Relaxed crystal structures

CdIn2Te2Se2 (C2), relaxed in HSE06+D3:
{"group": "C2", "cell": {"a": 8.469, "b": 11.704, "c": 6.025, "beta": 134.1}, "sites": [["Cd", "2a", 0, 0, 0], ["In", "2a", 0, 0.4974, 0], ["In", "2b", 0, 0.7365, 0.5], ["Te", "4c", 0.2146, 0.3516, 0.4977], ["Se", "4c", 0.2413, 0.1303, 0.9715]]}

ZnInGaO4 (R3m), relaxed in HSE06+D3:
{"group": "R3m", "cell": {"a": 3.289, "c": 25.61}, "sites": [["Zn", "3a", 0, 0, 0], ["In", "3a", 0, 0, 0.2157], ["Ga", "3a", 0, 0, 0.4318], ["O", "3a", 0, 0, 0.098], ["O", "3a", 0, 0, 0.3554], ["O", "3a", 0, 0, 0.5076], ["O", "3a", 0, 0, 0.9234]]}

ZnInGaO4 (P21/m), relaxed in HSE06+D3:
{"group": "P2_1/m", "cell": {"a": 5.747, "b": 3.271, "c": 8.767, "beta": 102.75}, "sites": [["In", "2e", 0.2442, 0.25, -0.004], ["Zn", "2e", 0.033, 0.25, 0.3566], ["Ga", "2e", 0.4645, 0.25, 0.6529], ["O", "2e", 0.9597, 0.25, 0.1226], ["O", "2e", 0.3964, 0.25, 0.3831], ["O", "2e", 0.1402, 0.25, 0.6118], ["O", "2e", 0.5421, 0.25, 0.8759]]}

MgInGaTe4 (I-4), relaxed in HSE06+D3:
{"group": "I-4", "cell": {"a": 6.07, "c": 11.995}, "sites": [["Mg", "2a", 0, 0, 0], ["In", "2c", 0, 0.5, 0.25], ["Ga", "2b", 0, 0, 0.5], ["Te", "8g", 0.2087, 0.2676, 0.6333]]}

CuInGeS4 (I-4), relaxed in HSE06+D3:
{"group": "I-4", "cell": {"a": 5.475, "c": 9.996}, "sites": [["Cu", "2a", 0, 0, 0], ["In", "2b", 0, 0, 0.5], ["Ge", "2c", 0, 0.5, 0.25], ["S", "8g", 0.2337, 0.2416, 0.1376]]}

CuInGeS4 (I-4), relaxed in HSE06+D3:
{"group": "I-4", "cell": {"a": 5.224, "c": 10.589}, "sites": [["Cu", "2a", 0, 0, 0], ["Ge", "2b", 0, 0, 0.5], ["In", "2c", 0, 0.5, 0.25], ["S", "8g", 0.2861, 0.2313, 0.1231]]}

MgIn2Te2Se2 (C2), relaxed in HSE06+D3:
{"group": "C2", "cell": {"a": 8.421, "b": 11.725, "c": 5.963, "beta": 133.95}, "sites": [["Mg", "2a", 0, 0, 0], ["In", "2a", 0, 0.509, 0], ["In", "2b", 0, 0.2678, 0.5], ["Te", "4c", 0.2214, 0.6506, 0.5096], ["Se", "4c", 0.2389, 0.8774, 0.9729]]}

MgIn2Te2Se2 (P-3m1), relaxed in HSE06+D3:
{"group": "P-3m1", "cell": {"a": 4.192, "c": 13.456}, "sites": [["Mg", "1a", 0, 0, 0], ["Se", "2d", "1/3", "2/3", 0.0947], ["In", "2d", "1/3", "2/3", 0.2793], ["Te", "2d", "1/3", "2/3", 0.6175]]}
